Relaxed structures: amorphous SiO2/HfO2 with an oxide layer of 75% Yb and 25% P

Each slab has the added oxide between SiO2 below and HfO2 above. Learned potentials melted, quenched and relaxed it. DFT then relaxed only its middle, for up to 12 steps.

A slab (Hf24O110P2Si24Yb6), relaxed in r2SCAN:
166
Lattice="10.5 0 0 0 10.5 0 0 0 29" pbc="T T F"
O 7.251 0.693 5.13
O 4.544 0.043 5.214
O 0.292 7.362 5.161
O 9.718 9.804 5.246
O 1.915 9.595 5.286
O 3.735 7.748 5.355
O 5.562 2.706 5.604
O 0.119 4.393 5.579
Si 0.486 8.895 5.731
Si 3.477 9.357 5.736
Si 5.759 1.071 5.767
Si 8.717 0.44 5.862
O 9.642 1.796 5.861
O 4.323 5.068 5.861
Si 0.344 5.976 6.058
Si 3.5 6.407 6.317
Si 5.507 4.121 6.476
O 1.92 6.02 6.535
Si 10.071 3.192 6.573
O 6.832 5.11 6.608
O 9.479 6.137 6.987
O 8.721 3.647 7.338
O 8.28 10.356 7.334
O 5.866 0.78 7.364
O 0.529 8.757 7.365
O 3.595 9.379 7.365
Si 8.234 5.179 7.475
O 4.152 6.838 7.744
O 0.654 3.058 7.789
O 6.113 8.684 7.75
O 5.189 3.599 7.984
Si 6.819 10.139 8.017
O 2.899 2.212 8.197
Si 4.563 8.34 8.169
O 0.574 0.648 8.361
Si 1.372 2.015 8.699
Si 0.458 9.596 8.737
O 7.779 5.586 8.959
Si 4.223 2.605 9.065
O 9.809 8.859 9.533
O 7.022 10.366 9.613
O 4.338 8.739 9.715
O 1.887 9.611 9.667
O 4.171 0.946 9.828
O 1.087 2.513 10.212
Si 3.405 10.017 10.178
O 4.105 3.545 10.337
O 9.614 4.429 10.319
Si 8.339 5.43 10.464
Si 0.462 3.838 10.942
O 8.655 6.942 10.955
Si 9.463 8.324 11.014
O 1.505 4.982 11.244
Si 7.298 10.318 11.194
O 7.318 4.767 11.486
O 8.664 9.583 11.62
O 3.346 9.857 11.841
O 7.325 1.28 11.884
Yb 3.496 4.801 11.872
O 0.249 8.106 11.922
O 6.2 9.424 12.006
O 0.001 3.05 12.398
O 2.79 7.153 12.611
O 5.176 5.677 12.731
Si 6.474 4.777 12.89
O 2.461 3.062 12.997
O 5.863 3.191 12.963
Si 3.271 8.653 12.958
Si 6.763 1.889 13.284
P 1.046 2.704 13.443
O 10.318 5.606 13.579
Hf 0.903 7.371 13.551
Si 5.951 9.563 13.593
O 5.625 0.708 13.81
O 1.109 1.27 13.901
O 4.576 8.809 13.912
O 2.055 9.072 13.98
O 7.433 5.013 14.145
Yb 3.512 1.388 14.188
O 7.781 2.099 14.475
O 7.109 9.128 14.604
O 0.651 3.524 14.746
P 0.339 5.089 14.915
O 10.187 8.324 14.946
O 3.941 3.104 15.149
O 1.591 5.891 15.2
Yb 0.957 10.142 15.466
Yb 7.929 3.785 15.719
Hf 8.521 8.908 15.931
O 2.795 0.616 15.965
O 9.769 5.109 15.986
O 9.511 0.149 16.115
O 5.989 4.302 16.401
Si 4.6 3.51 16.51
O 8.234 7.372 17.25
O 4.781 2.199 17.514
O 3.767 4.397 17.598
O 7.91 2.028 17.7
O 4.299 6.994 17.693
O 0.912 7.222 17.717
O 1.047 9.896 17.673
O 7.735 9.891 17.704
O 0.873 1.899 17.795
O 8.093 4.754 17.832
Yb 6.245 6.061 17.815
O 4.529 10.207 17.935
Hf 2.697 0.692 18.024
O 0.929 4.714 17.965
Hf 9.668 0.857 18.074
Hf 9.773 5.981 18.103
Hf 2.569 6.075 18.162
Hf 6.22 0.779 18.255
Hf 0.955 3.31 19.34
Hf 7.915 3.423 19.344
O 6.38 7.496 19.341
Yb 4.444 8.534 19.299
Hf 0.946 8.617 19.3
Hf 7.944 8.633 19.35
O 2.789 2.224 19.394
Hf 4.427 3.427 19.399
O 9.633 2.31 19.548
O 9.638 7.498 19.502
O 6.166 2.235 19.642
O 6.07 4.765 19.619
O 2.56 7.441 19.621
O 2.553 10.028 19.737
O 9.683 10.072 19.666
O 2.747 4.772 19.827
O 9.658 4.807 19.814
O 6.343 10.065 19.839
O 0.926 3.641 21.441
O 4.426 3.639 21.439
O 7.923 3.642 21.442
O 0.928 8.892 21.438
O 4.425 8.888 21.439
O 7.923 8.891 21.436
O 0.926 0.918 21.634
O 4.425 0.915 21.634
O 7.925 0.917 21.633
O 0.924 6.166 21.632
O 4.425 6.164 21.633
O 7.924 6.166 21.633
Hf 2.674 5.05 21.922
Hf 6.174 5.05 21.924
Hf 9.674 5.052 21.925
Hf 2.675 10.301 21.925
Hf 6.175 10.301 21.924
Hf 9.675 10.304 21.92
Hf 0.926 2.386 23.024
Hf 4.426 2.385 23.022
Hf 7.925 2.386 23.024
Hf 0.926 7.637 23.02
Hf 4.425 7.634 23.023
Hf 7.925 7.637 23.02
O 6.176 1.236 23.45
O 9.675 1.238 23.448
O 2.676 3.678 23.395
O 6.173 3.677 23.396
O 9.675 3.68 23.397
O 2.674 6.486 23.447
O 6.175 6.486 23.449
O 9.675 6.489 23.448
O 2.674 8.927 23.396
O 6.176 8.928 23.395
O 9.674 8.93 23.39
O 2.675 1.236 23.451

A slab (Hf24O110P2Si24Yb6), relaxed in r2SCAN:
166
Lattice="10.5 0 0 0 10.5 0 0 0 29" pbc="T T F"
O 6.674 5.241 5.051
O 9.338 4.465 5.191
O 5.724 2.921 5.295
O 8.583 6.984 5.28
O 5.652 0.36 5.424
O 3.814 4.537 5.506
O 0.122 8.522 5.522
O 7.84 9.416 5.518
O 0.932 2.723 5.567
Si 5.435 4.437 5.749
Si 8.158 5.497 5.68
O 5.369 8.294 5.671
O 1.144 0.239 5.765
O 3.397 1.702 5.858
O 3.029 6.829 5.887
Si 9.041 8.372 5.936
Si 5.002 1.686 6.041
Si 0.051 3.935 6.145
Si 6.322 9.556 6.084
Si 1.845 1.586 6.267
O 1.177 5.092 6.367
O 2.973 9.179 6.412
Si 1.333 9.261 6.369
Si 2.759 5.348 6.468
Si 4.019 7.942 6.502
O 5.596 4.886 7.311
O 8.157 5.403 7.308
O 9.838 3.473 7.54
O 5.412 1.902 7.586
O 8.956 8.503 7.558
O 6.14 9.698 7.702
O 1.737 1.59 7.887
O 4.577 7.365 7.939
O 0.969 8.95 7.926
O 3.217 5.222 8.051
Si 8.679 4.283 8.358
Si 4.744 5.787 8.364
O 9.903 0.354 8.62
Si 9.995 9.21 8.571
O 7.448 3.324 8.816
Si 6.208 2.329 8.916
Si 0.82 1.071 9.13
Si 5.928 10.069 9.255
O 4.327 10.23 9.499
O 6.717 0.953 9.559
O 9.07 5.145 9.667
O 5.163 3.046 9.895
O 4.975 5.632 9.927
O 0.23 2.326 9.966
O 9.908 8.6 10.045
O 1.801 0.174 10.109
O 6.572 9.096 10.361
O 0.958 4.836 10.616
Si 3.287 10.353 10.736
Si 5.158 4.314 10.886
Si 9.929 5.327 11.008
Si 0.605 3.326 11.145
O 3.715 1.136 11.655
Si 9.833 8.341 11.653
O 3.511 9.005 11.658
O 6.399 4.739 11.782
O 9.75 6.685 11.78
O 3.95 3.859 11.915
O 9.751 3.914 11.982
Si 6.876 9.253 11.965
O 1.636 2.626 12.09
O 8.39 8.811 12.203
Si 3.216 2.493 12.353
O 0.45 8.998 12.545
O 5.94 8.006 12.567
O 6.431 0.039 12.79
Si 4.313 8.321 12.917
Yb 6.064 5.865 13.44
O 4.05 6.773 13.388
O 3.233 2.307 13.977
O 7.105 4.045 14.282
O 4.17 9.207 14.253
Yb 9.278 3.419 14.419
O 1.306 0.775 14.506
O 1.448 7.111 14.522
Yb 0.907 9.176 14.601
Yb 5.682 0.245 14.782
O 0.961 3.236 14.764
P 1.934 2.089 14.878
O 9.369 5.324 15.14
O 5.084 4.974 15.214
O 5.612 2.413 15.511
P 6.135 3.834 15.486
Yb 3.294 6.989 15.48
O 9.853 8.343 15.748
O 8.636 2.041 15.807
O 6.851 9.519 15.825
Hf 0.14 6.489 15.918
O 2.572 2.001 16.261
O 2.418 8.797 16.299
O 1.952 5.746 16.713
O 6.918 4.21 16.75
Yb 8.148 8.768 17.16
O 6.976 6.877 17.597
Hf 8.56 1.908 17.731
O 4.396 0.081 17.785
O 9.528 0.068 17.818
O 9.688 3.782 17.785
O 9.632 6.681 17.779
O 4.396 3.67 17.925
O 4.005 7.088 17.853
Hf 3.331 1.862 18.072
Hf 8.072 5.214 18.127
Hf 3.018 9.068 18.112
O 6.951 0.917 18.318
Hf 2.979 5.146 18.309
O 2.013 0.432 18.706
O 2.011 3.266 18.723
O 7.521 3.287 18.999
O 1.315 8.544 18.998
Hf 5.66 7.165 19.185
O 6.771 8.838 19.171
Hf 0.234 3.751 19.449
Hf 0.183 10.405 19.384
Hf 5.689 10.472 19.396
Hf 5.683 3.709 19.506
O 1.417 5.572 19.491
Hf 0.069 7.088 19.504
O 6.706 5.492 19.624
O 9.898 1.844 19.775
O 4.538 1.857 19.86
O 4.256 5.355 19.917
O 4.265 8.845 19.86
O 9.403 5.337 19.951
O 9.513 8.806 19.973
O 5.482 3.595 21.548
O 0.239 0.1 21.558
O 5.488 0.092 21.553
O 0.233 3.609 21.555
O 0.241 7.114 21.565
O 5.489 7.09 21.556
O 2.958 0.098 21.75
O 2.953 3.598 21.741
O 8.205 3.604 21.748
O 8.209 0.099 21.754
O 2.959 7.101 21.753
O 8.211 7.103 21.76
Hf 4.069 1.849 22.03
Hf 9.319 1.853 22.035
Hf 4.073 5.347 22.031
Hf 9.323 5.353 22.044
Hf 4.074 8.848 22.037
Hf 9.327 8.853 22.049
Hf 1.486 0.102 23.143
Hf 6.735 0.096 23.141
Hf 1.485 3.601 23.138
Hf 6.731 3.597 23.136
Hf 1.491 7.103 23.148
Hf 6.736 7.096 23.145
O 5.434 1.848 23.507
O 0.185 1.86 23.509
O 5.438 5.341 23.51
O 0.192 5.357 23.518
O 5.439 8.845 23.514
O 0.191 8.861 23.529
O 7.876 1.849 23.56
O 2.629 1.852 23.56
O 2.635 5.347 23.559
O 7.881 5.346 23.569
O 7.881 8.849 23.571
O 2.634 8.853 23.565

A slab (Hf24O110P2Si24Yb6), relaxed in r2SCAN:
166
Lattice="10.5 0 0 0 10.5 0 0 0 29" pbc="T T F"
O 9.456 5.36 5.075
O 6.75 5.894 5.096
O 4.896 7.964 5.071
O 4.37 0.25 5.371
O 0.571 7.324 5.371
O 1.628 4.806 5.457
O 4.18 5.397 5.529
O 2.514 9.02 5.472
Si 5.356 6.507 5.69
O 6.089 2.103 5.838
O 3.513 2.834 5.816
Si 0.357 5.767 5.81
Si 4.083 9.208 5.795
O 0.042 10.028 5.825
Si 8.049 5.33 5.902
Si 1.043 8.726 6.032
Si 3.06 4.377 6.13
Si 4.574 1.642 6.189
O 7.927 3.803 6.41
O 8.487 1.21 6.607
Si 7.349 2.369 6.818
Si 9.803 0.37 7.029
O 8.207 6.273 7.222
O 5.62 6.753 7.272
O 0.142 5.611 7.431
O 4.476 9.098 7.376
O 1.114 8.47 7.624
O 0.369 1.413 7.734
O 4.504 1.344 7.794
O 2.906 4.525 7.753
Si 4.758 7.742 8.21
O 9.441 9.755 8.158
Si 9.351 6.058 8.336
O 6.78 2.412 8.355
O 3.315 7.041 8.376
Si 0.017 8.71 8.782
Si 2.999 5.56 8.977
O 8.593 4.891 9.173
O 9.653 7.388 9.155
Si 4.571 1.24 9.349
Si 10.481 1.817 9.304
Si 7.744 3.499 9.315
O 9.052 2.555 9.36
O 1.545 5.477 9.701
O 5.426 7.951 9.668
O 5.915 0.458 9.799
O 3.345 0.401 10.023
O 1.198 2.651 9.985
O 4.209 5.188 10.037
O 4.41 2.67 10.065
O 0.983 8.869 10.101
O 10.087 0.654 10.413
O 6.665 3.892 10.461
Si 5.054 3.971 10.751
O 7.303 6.787 11.25
Si 6.014 7.725 11.203
Si 6.321 0.266 11.339
Si 1.15 5.607 11.263
Si 3.29 0.445 11.642
O 7.636 1.206 11.6
Si 1.268 2.76 11.625
Si 1.54 8.452 11.573
O 10.16 5.698 11.729
O 2.145 6.881 11.667
O 6.507 9.234 11.696
Si 9.302 1.192 11.773
O 1.832 4.27 12.024
O 10.216 2.552 12.12
O 2.695 9.505 12.068
O 4.886 0.794 12.174
O 2.34 1.66 12.188
O 4.958 7.158 12.283
O 4.828 4.006 12.356
O 0.349 8.341 12.604
Yb 8.468 6.291 12.822
O 9.544 0.234 12.979
Yb 3.694 5.843 13.175
O 7.581 2.896 13.848
Yb 5.412 2.414 13.935
O 8.353 8.008 14
Hf 9.846 9.191 14.065
O 2.63 7.287 14.378
O 7.657 5.238 14.717
O 5.761 0.572 14.945
P 7.812 3.725 15.099
O 4.27 5.003 15.137
O 3.697 2.233 15.242
O 3.278 9.525 15.335
P 2.389 8.286 15.473
O 0.89 8.779 15.458
O 9.182 10.262 15.622
O 9.125 3.478 15.836
Yb 7.17 9.848 15.947
O 6.525 3.411 15.962
Yb 6.053 5.945 16.299
Hf 4.245 0.555 16.355
Hf 3.453 3.74 16.569
O 6.857 7.877 16.603
O 2.547 7.648 16.851
O 1.548 3.681 16.987
Yb 10.346 9.694 17.285
O 5.739 10.323 17.539
Hf 10.192 3.016 17.58
O 4.605 2.248 17.656
O 7.333 5.103 17.712
O 0.541 1.136 17.777
O 4.683 4.811 17.838
O 3.173 10.431 17.979
O 8.163 2.218 18.108
O 8.396 9.837 18.128
Hf 6.371 3.227 18.245
O 4.919 7.547 18.375
Hf 6.955 8.316 18.64
Hf 2.93 8.293 18.779
O 8.719 7.271 18.934
O 9.792 4.313 18.959
O 1.039 9.123 18.955
Hf 4.715 0.422 19.522
Hf 8.259 5.469 19.493
Hf 1.521 0.509 19.596
Hf 8.114 0.731 19.554
Hf 4.896 5.887 19.606
O 6.353 1.801 19.884
O 6.411 4.388 19.867
O 6.524 9.79 19.922
O 3.087 1.705 20.037
O 3.086 6.74 20.008
O 10.046 1.334 20.067
O 6.562 6.911 20.109
O 3.317 9.587 20.205
O 1.294 0.512 21.692
O 4.804 0.512 21.694
O 8.295 0.51 21.697
O 1.294 5.762 21.692
O 4.801 5.763 21.694
O 8.295 5.759 21.696
O 1.293 3.035 21.885
O 4.796 3.037 21.887
O 8.293 3.035 21.893
O 1.296 8.286 21.884
O 4.798 8.287 21.888
O 8.296 8.285 21.89
Hf 3.046 1.923 22.176
Hf 6.545 1.919 22.181
Hf 10.043 1.92 22.179
Hf 3.046 7.173 22.176
Hf 6.547 7.17 22.18
Hf 10.045 7.171 22.178
Hf 1.295 4.506 23.274
Hf 4.796 4.506 23.276
Hf 8.295 4.506 23.279
Hf 1.297 9.756 23.275
Hf 4.799 9.756 23.277
Hf 8.298 9.755 23.279
O 3.047 0.549 23.645
O 3.045 5.799 23.646
O 6.546 0.546 23.655
O 10.046 0.548 23.651
O 3.044 3.358 23.7
O 6.543 3.356 23.707
O 10.046 3.358 23.704
O 6.545 5.796 23.653
O 10.044 5.798 23.65
O 3.047 8.609 23.701
O 6.547 8.605 23.706
O 10.049 8.608 23.702

A slab (Hf24O110P2Si24Yb6), relaxed in r2SCAN:
166
Lattice="10.5 0 0 0 10.5 0 0 0 29" pbc="T T F"
O 3.771 7.743 5.055
O 9.585 5.311 5.158
O 9.933 0.17 5.333
O 9.465 2.635 5.281
O 1.26 6.575 5.332
O 5.697 9.625 5.335
O 1.648 9.165 5.433
O 7.476 1.032 5.696
O 9.752 8.157 5.711
O 6.062 6.858 5.826
Si 2.315 7.725 5.751
Si 5.131 8.196 5.842
Si 10.224 6.617 5.896
Si 9.016 1.282 6.049
O 4.958 1.707 6.032
Si 0.182 9.459 6.049
Si 9.757 3.975 6.086
Si 6.038 0.501 6.158
O 5.662 4.224 6.4
O 0.708 3.971 6.804
Si 4.71 3.021 6.97
O 3.136 3.356 6.998
Si 5.891 5.716 7
O 8.655 4.036 7.275
O 2.402 7.455 7.361
O 4.741 8.423 7.413
O 9.818 6.382 7.468
O 0.458 9.829 7.625
O 6.136 0.165 7.718
O 9.345 1.273 7.67
Si 1.774 3.389 7.869
O 4.539 5.926 7.892
O 7.151 5.95 7.989
Si 8.667 5.42 8.109
Si 3.788 7.325 8.168
O 1.317 1.88 8.3
Si 0.189 0.711 8.458
O 5.104 2.772 8.514
O 1.941 4.226 9.235
Si 6.529 10.445 9.309
O 9.017 5.311 9.688
O 3.543 7.753 9.692
O 7.99 9.812 9.677
O 10.298 0.552 9.978
O 6.603 1.387 10.019
Si 5.461 2.534 10.078
O 5.447 9.497 10.111
O 0.827 6.876 10.251
O 6.01 3.882 10.748
Si 10.259 5.831 10.714
Si 4.753 8.199 10.751
O 2.41 10.31 10.764
Si 9.114 10.303 10.784
O 4.226 1.846 10.867
Si 1.869 3.981 10.872
O 5.745 6.931 10.889
O 1.771 2.407 11.191
Yb 7.19 5.492 11.17
O 9.936 8.919 11.226
O 0.374 4.492 11.326
Yb 1.742 8.44 11.342
Si 2.836 1.208 11.405
O 3.02 4.791 11.623
O 9.173 6.445 11.819
O 8.7 0.61 12.083
O 3.827 8.059 12.103
Si 9.46 7.95 12.494
Yb 4.386 5.943 12.609
O 2.883 0.96 13.021
O 8.153 8.517 13.126
O 6.524 5.564 13.161
O 0.417 7.853 13.252
O 6.043 10.31 13.953
Yb 8.165 10.481 13.988
Si 2.711 1.239 14.581
O 3.943 5.791 14.62
O 0.688 5.447 14.913
O 7.846 1.754 15.043
O 2.287 2.747 14.985
Hf 7.199 5.625 15.03
O 8.723 6.779 15.047
O 1.736 0.099 15.231
O 4.219 1.044 15.22
P 5.23 10.313 15.207
Hf 0.127 7.218 15.285
O 4.401 9.032 15.278
O 9.956 9.656 15.313
O 6.051 3.774 15.504
Yb 0.224 3.587 15.673
O 8.517 4.149 15.782
Yb 3.899 3.96 15.907
Si 7.4 2.936 15.97
P 0.416 0.069 16.114
Hf 3.907 7.232 16.061
O 10.43 1.485 16.224
O 5.965 6.504 16.303
O 1.963 7.465 16.322
O 6.086 0.088 16.45
O 3.46 5.514 17.302
O 10.216 7.056 17.382
O 0.746 9.924 17.449
O 1.026 4.11 17.493
O 7.171 2.602 17.585
O 4.235 2.883 17.712
O 4.45 7.884 17.923
O 3.84 0.145 18.01
Hf 5.408 1.231 18.07
Hf 1.624 6.245 18.096
O 7.808 7.823 18.093
Hf 6.097 6.686 18.354
O 7.975 5.48 18.57
Si 9.176 6.666 18.624
O 10.38 5.612 19.242
O 5.648 4.96 19.285
Hf 0.631 3.718 19.447
Hf 7.402 3.667 19.374
Hf 3.873 3.888 19.411
O 2.035 7.812 19.389
Hf 3.947 9.263 19.368
O 5.981 10.296 19.375
Hf 7.701 9.264 19.544
Hf 0.656 9.444 19.469
O 9.303 10.332 19.502
O 2.32 5.102 19.636
O 9.258 2.916 19.777
O 5.769 2.458 19.858
O 2.282 2.6 19.9
O 9.328 7.741 19.92
O 5.882 7.805 19.988
O 2.273 10.272 19.978
O 0.537 3.7 21.534
O 4.042 3.7 21.528
O 7.541 3.701 21.531
O 0.542 8.951 21.544
O 4.044 8.952 21.544
O 7.545 8.954 21.545
O 0.541 1.173 21.731
O 4.041 1.172 21.731
O 7.541 1.173 21.738
O 0.543 6.425 21.732
O 4.043 6.426 21.727
O 7.542 6.428 21.733
Hf 2.291 2.29 22.014
Hf 5.791 2.288 22.016
Hf 9.29 2.291 22.02
Hf 2.293 7.542 22.025
Hf 5.792 7.543 22.024
Hf 9.293 7.544 22.026
Hf 0.541 4.954 23.118
Hf 4.041 4.952 23.113
Hf 7.54 4.952 23.116
Hf 0.541 10.207 23.127
Hf 4.041 10.207 23.128
Hf 7.542 10.205 23.131
O 2.291 0.857 23.549
O 2.292 3.661 23.483
O 5.79 3.659 23.485
O 9.288 3.66 23.491
O 2.293 6.101 23.546
O 5.789 6.1 23.545
O 9.291 6.101 23.546
O 2.291 8.913 23.498
O 5.793 8.911 23.5
O 9.294 8.913 23.501
O 5.788 0.854 23.552
O 9.292 0.856 23.552

A slab (Hf24O110P2Si24Yb6), relaxed in r2SCAN:
166
Lattice="10.5 0 0 0 10.5 0 0 0 29" pbc="T T F"
O 0.125 0.099 5.031
O 0.422 7.996 5.088
O 2.744 9.601 5.237
O 8.546 9.056 5.334
O 8.246 1.367 5.455
Si 1.164 9.407 5.496
O 7.656 3.997 5.639
O 8.871 6.288 5.598
Si 9.131 0.048 5.737
Si 9.46 7.758 5.818
O 4.395 0.877 6.187
O 6.388 6.367 6.174
O 4.925 8.612 6.252
Si 7.792 2.586 6.445
Si 7.702 5.45 6.374
Si 3.871 9.848 6.422
O 3.899 6.18 6.895
Si 5.206 7.167 6.935
O 3.931 3.467 6.999
O 6.352 2.299 7.098
O 1.158 9.436 7.108
Si 4.771 2.083 7.23
O 9.299 10.493 7.367
O 9.624 7.905 7.454
O 8.867 2.793 7.656
Si 3.706 4.853 7.83
Si 10.282 9.322 7.914
O 7.91 5.144 7.979
O 3.472 9.816 8.01
O 2.251 5.004 8.529
O 5.641 7.363 8.5
O 4.45 1.598 8.744
Si 8.786 3.986 8.767
O 4.851 4.927 9.012
O 10.248 4.559 9.178
Si 3.87 0.204 9.283
O 10.151 9.188 9.551
Si 5.209 6.366 9.702
Si 1.236 4.813 9.791
O 7.563 9.31 9.992
O 7.995 3.584 10.094
O 4.993 9.868 10.083
O 3.833 7.005 10.233
O 2.645 0.48 10.291
O 6.775 1.294 10.358
Si 8.955 8.74 10.577
O 1.38 6.175 10.684
Si 6.431 10.25 10.693
O 1.614 3.592 10.785
O 6.279 6.244 10.9
Si 7.85 2.284 11.013
O 1.904 8.638 11.047
O 9.285 1.477 11.069
O 8.728 7.209 11.073
Si 2.557 7.163 11.202
Si 2.283 10.098 11.594
Si 7.485 6.563 11.961
O 9.216 9.555 12.022
Si 9.897 0.545 12.22
O 0.976 0.288 12.316
O 6.352 9.998 12.262
Si 1.748 3.43 12.417
O 7.427 2.694 12.503
O 7.936 5.223 12.747
O 3.256 7.172 12.675
O 3.336 10.041 12.815
O 2.791 2.318 12.86
O 0.236 2.865 12.914
O 6.943 7.637 13.048
O 1.957 4.816 13.152
Yb 4.88 8.538 13.242
Si 7.52 3.899 13.604
O 9.359 0.93 13.748
Yb 7.747 9.512 13.904
Yb 2.444 0.93 14.334
Si 9.999 2.437 14.277
O 0.62 7.463 14.264
Yb 2.369 6.279 14.445
O 6.224 3.968 14.499
O 8.777 3.431 14.622
O 5.805 9.69 14.742
O 4.554 7.143 15.247
O 9.037 8.526 15.212
O 0.588 2.13 15.453
P 10.176 7.528 15.464
O 3.962 1.621 15.585
O 2.82 9.664 15.74
O 9.64 6.142 15.791
O 2.04 5.168 16.209
Yb 5.478 3.124 16.261
O 6.702 6.204 16.291
Hf 4.743 10.394 16.277
P 5.456 7.025 16.497
O 0.523 8.069 16.651
O 6.185 1.146 16.873
O 5.865 8.463 17.013
Yb 8.405 5.261 17.254
Hf 0.923 2.415 17.575
O 7.211 3.458 17.589
Hf 1.894 9.218 17.57
O 0.846 0.456 17.73
O 4.666 6.381 17.663
O 4.189 3.948 17.766
O 9.938 3.702 17.894
Hf 2.619 5.512 17.946
O 8.63 0.094 18.14
O 3.674 10.315 18.059
O 8.744 7.229 18.212
O 2.733 7.549 18.331
Hf 7.28 1.69 18.571
Hf 7.442 8.788 18.557
O 1.992 3.669 18.776
O 6.326 10.323 19.228
O 0.871 5.829 19.274
O 0.617 8.971 19.382
O 5.558 2.191 19.527
O 6.263 7.588 19.542
Hf 9.995 0.21 19.606
O 0.399 2.023 19.572
Hf 4.053 3.467 19.664
Hf 4.389 7.305 19.683
Hf 10.019 7.272 19.737
Hf 4.516 0.302 19.79
Hf 10.486 4.039 19.845
O 3.614 5.447 20.118
O 8.471 1.779 20.208
O 8.98 5.372 20.176
O 8.678 8.935 20.229
O 3.179 1.795 20.265
O 3.623 9.015 20.308
O 4.617 0.171 21.846
O 4.617 7.17 21.848
O 9.87 0.172 21.858
O 4.617 3.678 21.851
O 9.869 3.675 21.859
O 9.87 7.169 21.858
O 2.09 0.171 22.044
O 7.342 0.172 22.048
O 2.088 3.675 22.038
O 7.343 3.673 22.048
O 2.087 7.168 22.044
O 7.341 7.172 22.051
Hf 3.206 1.923 22.326
Hf 8.46 1.922 22.339
Hf 3.208 5.422 22.331
Hf 8.459 5.424 22.342
Hf 3.205 8.92 22.328
Hf 8.457 8.922 22.34
Hf 0.625 0.17 23.439
Hf 5.868 0.171 23.433
Hf 0.625 3.671 23.44
Hf 5.871 3.672 23.436
Hf 0.623 7.169 23.442
Hf 5.867 7.171 23.437
O 4.575 1.923 23.8
O 9.829 1.922 23.813
O 4.573 5.431 23.809
O 9.827 5.428 23.819
O 4.574 8.923 23.801
O 9.83 8.923 23.811
O 1.772 1.924 23.855
O 7.016 1.922 23.86
O 1.771 5.417 23.862
O 7.015 5.42 23.864
O 1.773 8.919 23.861
O 7.016 8.922 23.864
